Relaxed structures from a DFT study of the I2 stacking fault on (0001) in a random wurtzite Zn0.667Mg0.333O alloy

They can include metastable forms and reference structures, such as a clean host or a free molecule. Learned potentials proposed many of the starting structures, and made any amorphous part.

The alloy (Mg24O72Zn48), relaxed in r2SCAN:
144
Lattice="9.7383 -5.6224 0 0 11.2448 0 -1.6231 -0.9371 15.58" pbc="T T T"
Zn 4.881 -2.812 0.313
Zn 8.134 -2.834 0.299
Mg -0.024 -0.005 0.321
Mg 3.255 -0.017 0.31
Mg 6.52 -0.018 0.308
Mg 1.628 2.825 0.31
Zn 4.864 2.814 0.294
Zn 8.101 2.817 0.293
Zn 0.017 5.621 0.301
Zn 3.244 5.619 0.298
Zn 6.477 5.62 0.301
Zn 1.622 8.45 0.3
O 4.866 -2.814 2.304
O 8.128 -2.809 2.291
O 0.007 0.018 2.3
O 3.249 0.031 2.293
O 6.492 0.005 2.283
O 1.603 2.81 2.284
O 4.866 2.805 2.285
O 8.117 2.818 2.285
O 0.024 5.619 2.29
O 3.231 5.624 2.281
O 6.49 5.622 2.283
O 1.622 8.44 2.29
Zn 8.101 -4.683 2.921
Zn 6.504 -1.877 2.907
Zn 3.237 -1.849 2.906
Mg 4.883 0.942 2.92
Zn 8.135 0.933 2.887
Mg 1.626 0.951 2.936
Zn 3.239 3.746 2.894
Zn 6.484 3.748 2.901
Mg -0.001 3.758 2.925
Zn 4.86 6.54 2.903
Mg 1.627 6.576 2.907
Zn -0.001 9.382 2.914
O 8.103 -4.686 4.904
O 3.261 -1.866 4.888
O 6.479 -1.867 4.887
O 1.622 0.929 4.899
O 4.88 0.921 4.879
O 8.125 0.935 4.869
O 3.244 3.737 4.882
O 6.488 3.74 4.883
O -0.002 3.755 4.893
O 4.86 6.546 4.882
O 1.638 6.561 4.873
O 0.008 9.382 4.898
Mg 4.869 -2.832 5.476
Zn 8.098 -2.798 5.508
Mg -0.008 0.011 5.5
Mg 3.253 0.006 5.494
Mg 6.512 0.007 5.483
Zn 1.62 2.807 5.521
Zn 4.867 2.792 5.505
Zn 8.122 2.803 5.486
Zn 0.015 5.642 5.509
Zn 3.245 5.605 5.518
Zn 6.472 5.609 5.512
Zn 1.64 8.432 5.502
O 4.876 -2.82 7.45
O 8.13 -2.808 7.488
O -0.001 0.008 7.467
O 3.242 -0.004 7.459
O 6.499 -0.008 7.451
O 1.606 2.806 7.497
O 4.857 2.794 7.488
O 8.113 2.819 7.467
O -0.004 5.636 7.482
O 3.24 5.617 7.5
O 6.492 5.625 7.497
O 1.62 8.451 7.485
Mg 8.121 -4.679 8.082
Zn 3.27 -1.874 8.092
Zn 6.495 -1.879 8.087
Mg 1.629 0.927 8.084
Zn 4.872 0.9 8.094
Zn 8.101 0.949 8.091
Zn 3.231 3.733 8.111
Zn 6.482 3.737 8.09
Mg -0.001 3.773 8.088
Zn 1.614 6.579 8.096
Zn 4.865 6.566 8.115
Mg -0.011 9.385 8.073
O 0.001 9.374 10.043
O 8.114 -4.69 10.056
O 3.237 -1.884 10.07
O 6.496 -1.882 10.065
O 1.629 0.927 10.054
O 4.872 0.919 10.067
O 8.106 0.945 10.068
O 3.256 3.741 10.095
O 0.003 3.756 10.063
O 6.479 3.751 10.071
O 4.861 6.548 10.095
O 1.618 6.58 10.074
Zn 4.867 -2.806 10.686
Zn 8.124 -2.818 10.691
Zn 0.003 -0.001 10.69
Zn 3.25 -0.012 10.692
Zn 6.494 -0.013 10.69
Zn 1.62 2.794 10.693
Mg 4.879 2.782 10.665
Zn 8.115 2.831 10.677
Zn -0.003 5.637 10.682
Mg 3.218 5.622 10.667
Mg 6.501 5.621 10.672
Mg 1.606 8.447 10.684
O 4.86 2.811 12.636
O 3.248 5.611 12.642
O 6.482 5.634 12.643
O 4.871 -2.814 12.668
O 8.123 -2.824 12.666
O -0.004 0.001 12.667
O 3.251 0.001 12.67
O 6.498 0 12.668
O 1.611 2.816 12.67
O 8.115 2.826 12.66
O 0.002 5.635 12.66
O 1.628 8.442 12.653
Mg 8.102 -4.697 13.272
Zn 3.253 -1.876 13.299
Zn 6.503 -1.881 13.276
Zn 1.624 0.939 13.287
Zn 4.878 0.952 13.287
Zn 8.122 0.954 13.278
Mg 3.241 3.74 13.26
Mg -0.011 3.765 13.255
Zn 6.474 3.756 13.268
Zn 1.637 6.565 13.276
Mg 4.856 6.555 13.266
Zn 0.01 9.369 13.3
O 0.004 3.742 15.232
O 3.241 3.746 15.236
O 4.873 6.557 15.245
O 8.139 -4.702 15.252
O 3.261 -1.868 15.284
O 6.507 -1.885 15.266
O 1.613 0.923 15.278
O 4.866 0.918 15.271
O 8.114 0.942 15.265
O 6.485 3.752 15.258
O 1.626 6.566 15.267
O -0.009 9.391 15.283

The alloy (Mg24O72Zn48), relaxed in r2SCAN:
144
Lattice="9.7383 -5.6224 0 0 11.2448 0 0 1.8741 15.581" pbc="T T T"
Zn 8.107 -2.825 0.297
Zn 3.241 0.023 0.303
Zn 6.501 0.006 0.309
Mg 1.595 2.807 0.327
Mg 4.875 2.798 0.313
Mg 8.143 2.797 0.306
Zn 0.025 5.606 0.297
Mg 3.256 5.629 0.308
Zn 6.477 5.619 0.29
Zn 9.72 5.633 0.295
Zn 1.638 8.437 0.302
Zn 4.879 8.438 0.302
O 8.113 -2.813 2.28
O 3.244 0.008 2.293
O 6.488 0 2.303
O 1.628 2.831 2.304
O 4.871 2.844 2.294
O 8.116 2.819 2.281
O 0.015 5.626 2.291
O 3.228 5.619 2.282
O 6.488 5.614 2.28
O 1.648 8.43 2.293
O 4.857 8.436 2.285
O 0 11.252 2.285
Zn 6.486 -1.891 2.902
Zn 9.721 -1.87 2.921
Zn 1.62 0.949 2.916
Zn 8.128 0.935 2.904
Zn 4.86 0.963 2.907
Mg 3.249 3.763 2.938
Mg 6.506 3.753 2.92
Mg 1.624 6.568 2.923
Zn 4.862 6.557 2.893
Zn 8.104 6.559 2.9
Zn 0.021 9.367 2.887
Mg 3.251 9.389 2.907
O 6.484 -1.887 4.882
O 9.725 -1.874 4.904
O 1.63 0.949 4.9
O 4.884 0.946 4.889
O 8.102 0.946 4.885
O 3.245 3.74 4.901
O 6.503 3.732 4.879
O 4.868 6.548 4.881
O 1.622 6.566 4.892
O 8.111 6.551 4.882
O 0.01 9.369 4.869
O 3.261 9.373 4.874
Zn 8.095 -2.825 5.513
Zn 3.264 -0.002 5.502
Mg 6.493 -0.02 5.475
Zn 9.721 0.014 5.508
Mg 1.614 2.823 5.501
Mg 4.877 2.819 5.495
Mg 8.135 2.818 5.484
Zn 3.244 5.619 5.521
Zn 6.49 5.603 5.505
Zn 4.87 8.417 5.516
Zn 1.638 8.453 5.508
Zn 0.006 11.237 5.486
O 6.5 -0.008 7.45
O 8.116 -2.81 7.498
O 3.243 0.017 7.486
O 1.622 2.82 7.468
O 4.865 2.808 7.459
O 8.122 2.804 7.452
O 0.014 5.625 7.487
O 3.229 5.618 7.497
O 6.48 5.604 7.488
O 9.736 5.629 7.467
O 1.618 8.446 7.481
O 4.863 8.427 7.498
Zn 6.487 -1.868 8.113
Zn 4.893 0.938 8.092
Zn 8.119 0.932 8.088
Mg 1.611 0.951 8.072
Mg 3.252 3.739 8.085
Zn 6.496 3.711 8.095
Mg 0.005 3.755 8.082
Zn 9.725 3.759 8.092
Zn 4.854 6.543 8.112
Zn 8.105 6.547 8.09
Mg 1.622 6.583 8.089
Zn 3.237 9.388 8.094
O 1.623 0.94 10.042
O 6.482 -1.885 10.093
O 9.735 -1.878 10.057
O 4.86 0.93 10.069
O 8.119 0.929 10.066
O 3.252 3.74 10.055
O 6.497 3.729 10.068
O 9.732 3.753 10.069
O 4.88 6.549 10.095
O 1.626 6.563 10.064
O 8.103 6.558 10.07
O 3.24 9.388 10.072
Mg 8.121 -2.815 10.666
Mg 3.229 0.012 10.677
Zn 6.489 0.005 10.683
Zn 1.626 2.811 10.687
Zn 4.873 2.802 10.693
Zn 8.119 2.798 10.691
Zn 0.008 5.616 10.695
Zn 3.244 5.606 10.699
Mg 6.503 5.591 10.67
Zn 1.622 8.443 10.684
Mg 4.84 8.43 10.664
Zn 0 11.261 10.677
O 8.099 -2.805 12.636
O 3.252 0.008 12.645
O 6.49 5.617 12.641
O 4.871 8.42 12.638
O 6.488 -0.001 12.666
O 1.616 2.814 12.665
O 4.872 2.822 12.672
O 8.127 2.813 12.669
O -0.001 5.607 12.671
O 3.237 5.629 12.675
O 1.632 8.432 12.662
O 0.003 11.254 12.661
Mg 6.476 -1.878 13.257
Mg 9.717 -1.895 13.264
Zn 1.636 0.938 13.286
Zn 4.871 0.946 13.288
Zn 8.114 0.935 13.276
Zn 3.239 3.75 13.291
Zn 6.507 3.753 13.298
Mg 1.607 6.563 13.268
Mg 4.874 6.552 13.267
Zn 8.105 6.569 13.272
Zn 0.021 9.379 13.28
Zn 3.262 9.38 13.273
O 6.487 -1.879 15.234
O 9.737 -1.871 15.24
O 4.856 6.541 15.247
O 1.62 0.944 15.27
O 4.869 0.948 15.273
O 8.12 0.934 15.269
O 3.233 3.772 15.283
O 6.505 3.759 15.283
O 1.646 6.545 15.251
O 8.11 6.543 15.263
O 0.016 9.365 15.266
O 3.257 9.368 15.259

The alloy (Mg24O72Zn48), relaxed in r2SCAN:
144
Lattice="9.7383 -5.6224 0 0 11.2448 0 1.6231 -0.9371 15.5796" pbc="T T T"
Zn 4.869 -2.796 0.303
Zn 8.117 -2.815 0.313
Mg 3.221 -0.006 0.319
Mg 6.501 -0.018 0.307
Mg 9.763 -0.019 0.315
Zn 1.63 2.807 0.299
Mg 4.878 2.83 0.31
Zn 8.113 2.813 0.29
Zn 3.253 5.615 0.3
Zn 6.483 5.631 0.3
Zn 9.727 5.623 0.299
Zn 1.611 8.433 0.295
O 4.867 -2.805 2.291
O 8.108 -2.814 2.303
O 3.252 0.019 2.3
O 6.494 0.031 2.291
O 9.737 0.005 2.287
O 1.633 2.817 2.29
O 4.85 2.811 2.284
O 8.113 2.806 2.284
O 3.267 5.617 2.288
O 6.475 5.626 2.282
O 9.735 5.622 2.283
O 1.625 8.438 2.287
Zn 3.243 -1.861 2.914
Zn 9.746 -1.878 2.909
Zn 6.481 -1.847 2.906
Zn 1.608 0.941 2.918
Mg 8.127 0.944 2.92
Mg 4.872 0.952 2.934
Zn 6.486 3.747 2.893
Zn 9.73 3.749 2.9
Mg 3.244 3.757 2.923
Zn 8.106 6.54 2.903
Zn 1.642 6.555 2.89
Mg 4.869 6.576 2.907
O 3.254 -1.863 4.899
O 6.506 -1.866 4.888
O 9.724 -1.867 4.888
O 1.611 0.938 4.902
O 4.868 0.929 4.898
O 8.125 0.921 4.879
O 6.49 3.738 4.881
O 9.735 3.74 4.883
O 3.244 3.754 4.891
O 8.106 6.546 4.883
O 1.633 6.557 4.871
O 4.883 6.561 4.874
Zn 4.886 -2.813 5.502
Mg 8.115 -2.832 5.477
Mg 3.238 0.012 5.499
Mg 6.499 0.007 5.494
Mg 9.757 0.007 5.484
Zn 1.605 2.824 5.508
Zn 4.867 2.808 5.52
Zn 8.113 2.792 5.504
Zn 3.26 5.641 5.51
Zn 6.491 5.606 5.518
Zn 9.718 5.61 5.511
Zn 1.63 8.426 5.487
O 8.123 -2.819 7.45
O 9.74 -5.62 7.497
O 4.866 -2.794 7.485
O 3.245 0.009 7.467
O 6.489 -0.004 7.458
O 9.746 -0.008 7.451
O 1.638 2.814 7.488
O 4.853 2.806 7.497
O 8.104 2.794 7.488
O 3.242 5.634 7.482
O 6.487 5.617 7.499
O 1.621 8.44 7.468
Zn 8.112 -4.678 8.115
Mg 3.235 -1.86 8.072
Zn 6.517 -1.874 8.093
Zn 9.742 -1.879 8.089
Mg 1.63 0.944 8.083
Mg 4.876 0.927 8.083
Zn 8.119 0.899 8.094
Zn 6.478 3.733 8.11
Zn 9.729 3.737 8.09
Mg 3.245 3.772 8.09
Zn 1.609 6.57 8.092
Zn 4.859 6.578 8.096
O 3.248 -1.871 10.042
O 6.484 -1.884 10.07
O 9.743 -1.883 10.066
O 1.623 0.934 10.058
O 4.878 0.926 10.052
O 8.121 0.918 10.067
O 6.505 3.742 10.093
O 3.251 3.752 10.066
O 9.726 3.751 10.07
O 1.616 6.563 10.069
O 4.862 6.577 10.074
O 8.109 6.55 10.094
Mg 9.748 -5.623 10.671
Mg 4.853 -2.8 10.68
Zn 8.114 -2.805 10.688
Zn 3.251 -0.001 10.688
Zn 6.499 -0.012 10.693
Zn 9.741 -0.015 10.693
Zn 1.632 2.805 10.696
Zn 4.871 2.793 10.691
Mg 8.127 2.781 10.666
Zn 3.244 5.632 10.688
Mg 6.465 5.624 10.662
Zn 1.623 8.449 10.671
O 9.73 -5.609 12.642
O 4.873 -2.807 12.648
O 8.11 2.811 12.637
O 6.497 5.618 12.635
O 8.114 -2.81 12.671
O 3.244 0 12.666
O 6.5 0.004 12.67
O 9.747 -0.003 12.67
O 1.63 2.798 12.672
O 4.872 2.812 12.667
O 3.249 5.62 12.667
O 1.623 8.441 12.655
Zn 6.491 -1.872 13.298
Zn 9.744 -1.883 13.289
Mg 1.615 0.922 13.27
Zn 4.869 0.938 13.289
Zn 8.131 0.95 13.295
Mg 3.249 3.743 13.258
Mg 6.495 3.752 13.257
Zn 9.728 3.758 13.261
Zn 1.632 6.572 13.282
Zn 4.882 6.561 13.273
Mg 8.104 6.559 13.266
Zn 3.252 9.366 13.284
O 8.113 -4.677 15.244
O 1.623 0.936 15.247
O 3.251 3.745 15.238
O 6.496 3.744 15.232
O 6.481 -1.854 15.283
O 9.752 -1.87 15.281
O 4.887 0.928 15.281
O 8.106 0.924 15.279
O 9.729 3.75 15.252
O 1.62 6.539 15.27
O 4.87 6.561 15.263
O 3.239 9.371 15.266

The alloy (Mg24O72Zn48), relaxed in r2SCAN:
144
Lattice="9.7383 -5.6224 0 0 11.2448 0 0 -1.8741 15.5814" pbc="T T T"
Zn 8.117 -4.672 0.297
Zn 3.254 -1.894 0.3
Zn 6.493 -1.888 0.295
Zn 9.727 -1.873 0.289
Mg 1.606 0.936 0.29
Mg 4.863 0.949 0.268
Mg 8.132 0.953 0.266
Mg 3.244 3.754 0.286
Zn 6.492 3.755 0.286
Zn 4.894 6.549 0.3
Zn 1.625 6.556 0.29
Zn 0.014 9.372 0.296
O 8.112 0.939 2.243
O 8.115 -4.683 2.281
O 3.249 -1.864 2.289
O 6.492 -1.854 2.28
O 1.629 0.95 2.27
O 4.863 0.922 2.252
O 0.005 3.749 2.278
O 6.486 3.738 2.275
O 3.225 3.756 2.266
O 1.644 6.554 2.278
O 4.873 6.553 2.281
O 0.005 9.376 2.287
Zn 4.875 -2.817 2.895
Zn 8.112 -2.802 2.897
Zn 0.008 0.014 2.908
Mg 3.24 0.012 2.908
Mg 6.495 0.026 2.897
Zn 9.737 0.018 2.876
Mg 1.616 2.812 2.918
Zn 4.845 2.798 2.88
Zn 8.119 2.805 2.893
Mg 3.261 5.617 2.909
Zn 6.497 5.609 2.899
Zn 1.63 8.423 2.902
O 9.735 -5.624 4.901
O 4.889 -2.805 4.888
O 8.098 -2.802 4.887
O 3.247 -0.015 4.883
O 6.499 -0.02 4.867
O 1.621 2.815 4.891
O 4.865 2.797 4.877
O 8.111 2.799 4.881
O 0.001 5.619 4.867
O 3.26 5.622 4.878
O 6.486 5.613 4.886
O 1.632 8.446 4.897
Mg 6.494 -3.769 5.496
Zn 9.718 -3.736 5.506
Mg 1.62 -0.926 5.513
Mg 4.876 -0.932 5.505
Mg 8.128 -0.93 5.497
Zn 3.243 1.862 5.518
Zn 6.488 1.85 5.5
Zn 1.631 4.704 5.506
Zn 4.872 4.664 5.515
Zn 8.101 4.672 5.503
Zn 0.009 7.488 5.485
Zn 3.266 7.496 5.5
O 6.499 -3.756 7.464
O 1.625 -0.927 7.477
O 4.863 -0.939 7.468
O 8.119 -0.943 7.461
O 0.013 1.877 7.488
O 3.229 1.865 7.495
O 6.479 1.854 7.485
O 1.616 4.697 7.48
O 4.864 4.676 7.497
O 8.118 4.687 7.492
O -0.001 7.503 7.467
O 3.244 7.514 7.485
Zn 4.89 -2.81 8.099
Zn 8.121 -2.815 8.094
Mg 0.005 0.006 8.084
Mg 3.253 -0.008 8.101
Zn 6.494 -0.035 8.105
Zn 9.725 0.012 8.094
Mg 1.622 2.834 8.087
Zn 4.853 2.792 8.111
Zn 8.104 2.799 8.084
Zn 3.237 5.639 8.09
Zn 6.489 5.623 8.113
Mg 1.612 8.447 8.074
O 1.625 8.44 10.044
O 9.737 -5.626 10.059
O 4.858 -2.816 10.075
O 8.119 -2.816 10.071
O 3.251 -0.006 10.07
O 6.495 -0.018 10.077
O 9.73 0.007 10.071
O 1.628 2.815 10.064
O 4.877 2.801 10.095
O 8.102 2.813 10.065
O 3.24 5.64 10.068
O 6.484 5.609 10.091
Zn 6.489 -3.745 10.68
Zn 1.624 -0.939 10.699
Zn 4.873 -0.947 10.706
Zn 8.119 -0.948 10.699
Mg 6.503 1.848 10.668
Zn 0.008 1.869 10.693
Zn 3.243 1.862 10.71
Zn 9.737 1.895 10.671
Zn 1.622 4.696 10.682
Mg 4.84 4.684 10.662
Mg 8.123 4.683 10.67
Mg 3.229 7.506 10.678
O 6.49 1.883 12.638
O 4.874 4.674 12.635
O 8.102 4.697 12.639
O 3.252 7.496 12.645
O 6.488 -3.754 12.661
O 9.735 -3.758 12.668
O 1.611 -0.936 12.679
O 4.871 -0.93 12.687
O 8.127 -0.931 12.679
O 3.235 1.888 12.692
O 1.629 4.689 12.659
O 0.005 7.515 12.653
Mg 9.715 -5.63 13.268
Zn 4.87 -2.816 13.289
Zn 8.108 -2.817 13.274
Zn 3.237 0.005 13.295
Zn 6.505 0.025 13.288
Mg 1.598 2.823 13.267
Mg 4.875 2.812 13.267
Zn 8.111 2.824 13.269
Zn 0.022 5.647 13.272
Zn 3.263 5.621 13.272
Mg 6.478 5.618 13.26
Zn 1.641 8.425 13.291
O 0 -0.001 15.237
O 1.623 2.809 15.238
O 4.865 2.806 15.237
O 6.496 5.62 15.231
O 4.869 -2.807 15.264
O 8.109 -2.799 15.256
O 3.231 0.003 15.277
O 6.497 -0.002 15.262
O 8.123 2.816 15.254
O 0.012 5.63 15.25
O 3.261 5.61 15.253
O 1.635 8.437 15.266

The alloy (Mg24O72Zn48), relaxed in r2SCAN:
144
Lattice="9.7383 -5.6224 0 0 11.2448 0 1.6231 0.9371 15.58" pbc="T T T"
Zn 6.501 -1.889 0.292
Zn 9.734 -1.881 0.286
Mg 1.619 0.938 0.293
Mg 4.865 0.931 0.275
Mg 8.121 0.935 0.273
Mg 3.23 3.753 0.289
Zn 6.486 3.755 0.297
Zn 9.752 3.751 0.284
Zn 4.884 6.54 0.312
Zn 1.614 6.556 0.293
Zn 8.117 6.567 0.295
Zn 3.249 9.357 0.292
O 6.498 -1.872 2.278
O 9.741 -1.87 2.277
O 1.632 0.946 2.271
O 4.873 0.956 2.258
O 8.117 0.963 2.25
O 6.486 3.738 2.286
O 3.251 3.762 2.269
O 9.74 3.757 2.272
O 1.627 6.563 2.28
O 4.854 6.565 2.295
O 8.116 6.555 2.279
O 3.27 9.372 2.281
Zn 8.121 -2.815 2.897
Zn 3.259 0.002 2.903
Zn 6.498 0.01 2.889
Zn 9.726 0.013 2.893
Zn 1.63 2.824 2.91
Mg 4.856 2.82 2.91
Mg 8.123 2.831 2.895
Mg 3.235 5.621 2.914
Zn 6.484 5.617 2.888
Zn 9.754 5.63 2.901
Mg 4.888 8.436 2.901
Zn 1.633 8.451 2.877
O 8.109 -2.817 4.884
O 3.257 0.017 4.895
O 6.512 0.011 4.881
O 9.719 0.011 4.883
O 1.619 2.811 4.901
O 4.868 2.797 4.885
O 8.124 2.791 4.866
O 3.244 5.627 4.889
O 6.491 5.61 4.885
O 9.736 5.614 4.887
O 1.628 8.431 4.869
O 4.885 8.436 4.873
Zn 9.723 -3.758 5.506
Mg 8.115 -0.954 5.493
Zn 4.891 -0.935 5.497
Mg 3.241 1.887 5.517
Mg 6.499 1.882 5.505
Mg 9.754 1.882 5.496
Zn 1.602 4.7 5.504
Zn 4.866 4.675 5.517
Zn 8.114 4.66 5.501
Zn 3.259 7.516 5.504
Zn 6.496 7.479 5.515
Zn 1.636 10.3 5.485
O 9.741 -3.745 7.494
O 4.868 -0.919 7.483
O 8.122 -0.943 7.462
O 3.248 1.885 7.479
O 6.486 1.872 7.467
O 9.743 1.868 7.46
O 1.636 4.689 7.486
O 4.852 4.677 7.495
O 8.103 4.666 7.487
O 3.241 7.509 7.478
O 6.487 7.489 7.497
O 1.623 10.316 7.468
Zn 8.112 -2.809 8.113
Mg 3.236 0.014 8.075
Zn 6.513 0.002 8.099
Zn 9.744 -0.004 8.094
Mg 1.628 2.819 8.085
Mg 4.877 2.804 8.1
Zn 8.117 2.776 8.104
Mg 3.246 5.646 8.086
Zn 6.476 5.604 8.109
Zn 9.728 5.611 8.085
Zn 1.611 8.446 8.092
Zn 4.86 8.451 8.089
O 3.249 0.005 10.045
O 8.106 -2.826 10.092
O 6.481 -0.006 10.075
O 9.741 -0.006 10.07
O 1.621 2.806 10.06
O 4.875 2.804 10.069
O 8.117 2.793 10.076
O 3.25 5.625 10.063
O 6.499 5.612 10.094
O 9.724 5.624 10.066
O 1.614 8.439 10.069
O 4.863 8.45 10.068
Mg 9.744 -3.752 10.671
Mg 4.852 -0.929 10.679
Zn 8.112 -0.936 10.68
Zn 3.248 1.873 10.698
Zn 6.496 1.863 10.706
Zn 9.741 1.863 10.697
Zn 1.631 4.679 10.692
Zn 4.866 4.672 10.71
Mg 8.124 4.658 10.668
Zn 3.244 7.507 10.681
Mg 6.462 7.493 10.664
Zn 1.621 10.327 10.671
O 9.724 -3.738 12.641
O 4.874 -0.941 12.645
O 8.109 4.691 12.638
O 6.495 7.482 12.637
O 8.111 -0.948 12.661
O 3.236 1.876 12.678
O 6.495 1.878 12.686
O 9.746 1.878 12.677
O 1.62 4.672 12.667
O 4.856 4.697 12.691
O 3.249 7.5 12.658
O 1.626 10.323 12.652
Mg 8.098 -2.82 13.265
Zn 3.263 -0.008 13.285
Zn 6.495 -0.008 13.285
Zn 9.732 -0.009 13.269
Mg 1.6 2.8 13.269
Zn 4.863 2.815 13.296
Zn 8.127 2.835 13.293
Mg 3.22 5.634 13.263
Mg 6.495 5.62 13.27
Zn 9.73 5.632 13.267
Zn 4.884 8.429 13.275
Zn 1.64 8.455 13.273
O 8.113 -2.821 15.236
O 1.628 2.803 15.239
O 3.242 5.622 15.234
O 6.48 5.613 15.241
O 3.257 0.006 15.26
O 6.497 -0.005 15.261
O 9.737 0.002 15.251
O 4.864 2.812 15.279
O 8.116 2.806 15.267
O 9.739 5.623 15.25
O 1.622 8.436 15.251
O 4.877 8.42 15.257

The alloy (Mg24O72Zn48), relaxed in r2SCAN:
144
Lattice="9.7383 -5.6224 0 0 11.2448 0 -1.6231 0.9371 15.5802" pbc="T T T"
Zn 8.12 -4.672 0.304
Zn 6.493 -1.888 0.294
Mg 1.618 0.929 0.288
Mg 4.863 0.938 0.269
Mg 8.111 0.95 0.274
Zn -0.013 3.741 0.303
Mg 3.239 3.763 0.282
Zn 6.495 3.762 0.284
Zn 1.622 6.549 0.303
Zn 4.884 6.545 0.297
Zn 0.008 9.371 0.289
Zn 3.26 9.357 0.292
O 8.125 -4.679 2.289
O 3.251 -1.873 2.279
O 6.491 -1.869 2.281
O 8.124 0.938 2.252
O 1.627 0.953 2.266
O 4.87 0.964 2.25
O 3.241 3.733 2.261
O 0.005 3.756 2.293
O 6.492 3.752 2.272
O 1.608 6.562 2.291
O 4.868 6.55 2.28
O 0.023 9.369 2.278
Zn 8.113 -2.799 2.91
Zn 0.018 -0.005 2.905
Zn 3.256 0.007 2.893
Zn 6.487 0.02 2.891
Mg 1.62 2.817 2.913
Mg 4.872 2.831 2.901
Zn 8.125 2.819 2.876
Mg -0.014 5.624 2.911
Zn 3.234 5.606 2.887
Zn 6.503 5.623 2.899
Mg 1.642 8.433 2.899
Zn 4.872 8.426 2.897
O 8.111 -2.812 4.904
O 0.012 0.014 4.897
O 3.268 0.01 4.884
O 6.475 0.012 4.88
O 1.624 2.796 4.887
O 4.877 2.79 4.87
O 8.12 2.806 4.866
O -0.002 5.627 4.887
O 3.245 5.608 4.883
O 6.49 5.612 4.887
O 1.639 8.434 4.872
O 4.863 8.425 4.884
Mg 4.872 -0.955 5.492
Zn 1.646 -0.938 5.497
Zn 8.094 -0.923 5.503
Mg -0.004 1.886 5.515
Mg 3.253 1.88 5.509
Mg 6.508 1.882 5.497
Zn 1.619 4.674 5.517
Zn 4.867 4.66 5.504
Zn 8.128 4.676 5.484
Zn 0.013 7.514 5.504
Zn 3.249 7.477 5.513
Zn 6.476 7.485 5.507
O 6.495 -3.746 7.494
O 1.622 -0.92 7.483
O 4.877 -0.944 7.461
O 8.128 -0.933 7.485
O 0.003 1.884 7.477
O 3.24 1.872 7.47
O 6.497 1.868 7.46
O 1.605 4.677 7.495
O 4.856 4.666 7.489
O 8.116 4.692 7.467
O -0.006 7.508 7.477
O 3.24 7.488 7.496
Zn 4.865 -2.809 8.112
Mg 8.121 -2.804 8.083
Mg -0.01 0.014 8.074
Zn 3.268 0 8.099
Zn 6.498 -0.004 8.094
Mg 1.629 2.804 8.101
Zn 4.872 2.775 8.105
Zn 8.103 2.823 8.093
Mg -0.001 5.646 8.087
Zn 3.229 5.605 8.11
Zn 6.483 5.611 8.085
Zn 1.614 8.45 8.089
O 0.002 0.005 10.044
O 8.114 -2.815 10.058
O 3.235 -0.006 10.076
O 6.496 -0.005 10.07
O 1.627 2.805 10.07
O 4.872 2.793 10.077
O 8.106 2.817 10.07
O 0.003 5.626 10.064
O 3.253 5.613 10.095
O 6.479 5.625 10.066
O 4.86 8.42 10.091
O 1.616 8.45 10.068
Mg 6.499 -3.75 10.67
Zn 4.867 -0.935 10.681
Zn 8.123 -0.943 10.694
Zn 0 1.873 10.698
Zn 3.249 1.864 10.704
Zn 6.495 1.862 10.7
Zn 1.619 4.673 10.71
Mg 4.879 4.66 10.666
Zn 8.114 4.704 10.671
Zn -0.002 7.507 10.683
Mg 3.217 7.495 10.663
Mg 1.605 10.316 10.678
O 6.479 -3.735 12.639
O 1.629 -0.94 12.644
O 4.866 4.694 12.635
O 3.249 7.486 12.637
O 4.867 -0.945 12.662
O 8.11 -0.949 12.669
O -0.012 1.875 12.679
O 3.247 1.881 12.684
O 6.501 1.879 12.68
O 1.608 4.7 12.692
O 8.119 4.699 12.653
O 0.002 7.5 12.66
Mg 8.093 -2.82 13.271
Zn 0.016 -0.01 13.285
Zn 3.248 -0.006 13.281
Zn 6.486 -0.007 13.277
Zn 1.614 2.817 13.295
Zn 4.879 2.837 13.287
Zn 8.133 2.833 13.279
Mg -0.029 5.634 13.268
Mg 3.251 5.622 13.263
Zn 6.487 5.635 13.264
Zn 1.636 8.431 13.273
Mg 4.854 8.427 13.264
O 8.122 -2.816 15.241
O -0.009 5.619 15.239
O 3.24 5.617 15.233
O 6.5 5.632 15.248
O 4.871 8.427 15.237
O 0.012 -0.002 15.26
O 3.251 0 15.257
O 6.487 0.008 15.26
O 1.613 2.817 15.277
O 4.865 2.814 15.261
O 8.116 2.811 15.257
O 1.629 8.42 15.255
